Relaxed structures: R-3c NaNO3(10-14) on P2/c InNbO4(110)

1 cell of NaNO3(10-14) on 1 of InNbO4(110), with [1-210] along [001]; the film is strained by +2.3% and −4.3% in the plane and +2.5% along its normal. The learned potential PET-MAD placed the film on the substrate, for up to three pairs of terminations. DFT then relaxed up to 6 Å on each side of the interface, with the rest of the substrate held and the rest of the film rigid, and the same atoms of each slab alone.

The interface (10 In, 14 N, 14 Na, 10 Nb and 82 O atoms), relaxed in r2SCAN+rVV10:
130
Lattice="5.1463 0 0 -0.0866 7.5468 0 0 0 53.76" pbc="T T F"
O 1.282 1.048 7.131
O 1.757 4.556 7.188
Nb 1.272 2.817 7.841
In 1.54 6.582 7.761
O 4.702 3.191 8.244
O 3.398 7.212 8.384
O 2.146 2.551 9.472
O 0.525 6.237 9.563
Nb 4.002 7.186 10.106
In 3.981 3.42 10.181
O 4.817 1.367 10.363
O 3.052 5.285 10.388
O 2.441 0.002 11.177
O 0.628 3.933 11.244
In 1.429 1.82 11.468
Nb 1.42 5.631 11.454
O 4.949 6.615 11.973
O 3.192 2.847 12.137
O 2.173 5.521 13.176
O 0.463 1.754 13.329
Nb 3.99 2.767 13.844
In 3.946 6.555 13.832
O 3.036 0.854 14.084
O 4.746 4.478 14.05
O 2.37 3.097 14.931
O 0.573 7.02 14.965
Nb 1.416 1.184 15.171
In 1.373 4.943 15.184
O 4.943 2.197 15.686
O 3.146 5.977 15.839
O 2.173 1.089 16.892
O 0.376 4.869 17.045
In 3.946 2.123 17.547
Nb 3.903 5.882 17.56
O 4.746 0.046 17.766
O 2.949 3.969 17.799
O 2.284 6.212 18.647
O 0.573 2.589 18.68
In 1.373 0.511 18.899
Nb 1.33 4.299 18.887
O 4.857 5.312 19.401
O 3.146 1.545 19.555
O 2.122 4.217 20.594
O 0.367 0.445 20.76
Nb 3.899 1.432 21.278
In 3.888 5.242 21.273
O 4.682 3.137 21.478
O 2.876 7.067 21.543
O 2.273 1.78 22.349
O 0.497 5.697 22.386
In 1.327 3.641 22.552
Nb 1.239 7.423 22.631
O 4.811 0.847 23.167
O 3.146 4.536 23.283
O 1.872 7.389 24.335
O 0.545 3.801 24.47
Nb 4.014 4.264 24.912
In 3.803 0.524 24.978
O 3.421 2.546 25.537
O 4.054 6.057 25.594
O 0.311 0.948 26.791
O 1.837 4.716 26.98
O 2.291 0.296 27.405
O 4.976 4.03 27.431
N 1.044 0.231 27.51
N 1.08 3.976 27.61
Na 3.576 2.237 27.784
Na 3.604 5.98 27.799
O 1.531 3.151 28.447
O 0.452 7.017 28.365
O 4.301 1.673 29.943
O 2.826 5.469 29.954
O 4.769 4.759 30.596
Na 0.926 6.672 30.649
N 3.62 0.941 30.695
O 2.373 0.989 30.653
Na 1.015 2.887 30.684
N 3.521 4.723 30.679
O 4.194 0.152 31.479
O 2.968 3.933 31.474
O 0.334 2.412 32.875
O 1.589 6.18 32.859
N 0.975 1.764 33.731
O 2.231 1.762 33.724
Na 3.533 3.655 33.732
N 0.95 5.542 33.727
O 4.838 5.543 33.73
Na 3.492 7.426 33.733
O 0.339 1.125 34.601
O 1.591 4.902 34.593
O 4.198 3.1 35.876
O 2.855 6.878 35.892
Na 0.995 0.574 36.749
O 2.3 2.462 36.747
N 3.558 2.462 36.744
N 3.497 6.231 36.748
O 4.753 6.228 36.741
Na 0.954 4.345 36.75
O 4.199 1.822 37.61
O 2.861 5.592 37.618
O 1.66 0.019 38.893
O 0.318 3.797 38.909
Na 3.563 1.265 39.767
N 0.959 3.15 39.765
O 2.216 3.148 39.758
Na 3.517 5.04 39.766
N 0.934 6.928 39.761
O 4.822 6.928 39.764
O 0.323 2.511 40.635
O 1.575 6.288 40.627
O 2.934 0.992 42.034
O 4.141 4.775 42.027
N 3.541 0.229 42.816
O 4.788 0.207 42.829
Na 0.989 2.086 42.841
O 2.299 3.987 42.841
N 3.546 4.006 42.812
Na 0.912 5.858 42.848
O 4.204 3.26 43.57
O 2.807 7.037 43.59
O 1.543 1.792 45.1
O 0.35 5.542 45.118
Na 3.542 2.819 45.785
Na 3.483 6.596 45.795
N 1.008 0.985 45.903
N 0.911 4.743 45.913
O 4.902 0.93 45.97
O 2.164 4.701 45.956
O 1.709 0.262 46.622
O 0.233 4.013 46.646

The strained slab of R-3c NaNO3(10-14) alone (14 N, 14 Na and 42 O atoms), relaxed in r2SCAN+rVV10:
70
Lattice="5.1463 0 0 -0.0866 7.5468 0 0 0 33.6" pbc="T T F"
O 0.271 0.899 6.937
O 1.696 4.7 6.92
O 2.238 0.249 7.579
N 1.004 3.97 7.645
O 4.896 4.024 7.591
N 0.985 0.182 7.653
Na 3.566 2.132 7.753
Na 3.525 5.909 7.759
O 1.552 3.158 8.437
O 0.375 6.914 8.457
O 4.255 1.67 9.956
O 2.852 5.442 9.972
N 3.605 0.931 10.73
O 2.356 0.956 10.715
Na 0.999 2.848 10.698
N 3.513 4.699 10.732
O 4.762 4.723 10.701
Na 0.927 6.622 10.704
O 4.21 0.165 11.512
O 2.921 3.927 11.518
O 0.342 2.421 12.924
O 1.597 6.19 12.908
N 0.983 1.774 13.78
O 2.239 1.772 13.772
Na 3.541 3.664 13.781
N 0.958 5.552 13.775
O 4.845 5.553 13.778
Na 3.5 7.436 13.782
O 0.347 1.135 14.649
O 1.599 4.912 14.641
O 4.206 3.109 15.925
O 2.863 6.888 15.941
Na 1.003 0.584 16.798
O 2.308 2.472 16.795
N 3.566 2.471 16.792
Na 0.962 4.355 16.799
N 3.505 6.24 16.797
O 4.761 6.238 16.789
O 4.207 1.832 17.658
O 2.869 5.602 17.666
O 1.668 0.029 18.942
O 0.326 3.807 18.958
Na 3.571 1.275 19.816
N 0.967 3.16 19.813
O 2.223 3.158 19.806
Na 3.525 5.05 19.815
N 0.942 6.938 19.809
O 4.83 6.938 19.812
O 0.331 2.521 20.683
O 1.583 6.298 20.675
O 2.942 1.002 22.083
O 4.149 4.784 22.076
N 3.549 0.239 22.865
O 4.796 0.217 22.877
Na 0.997 2.096 22.89
O 2.307 3.997 22.89
N 3.554 4.016 22.86
Na 0.92 5.868 22.896
O 4.211 3.27 23.618
O 2.815 7.047 23.639
O 1.551 1.802 25.148
O 0.358 5.552 25.166
Na 3.55 2.829 25.834
Na 3.491 6.606 25.843
O 4.91 0.94 26.019
N 1.016 0.995 25.951
O 2.172 4.711 26.005
N 0.919 4.753 25.961
O 1.717 0.272 26.67
O 0.24 4.023 26.694
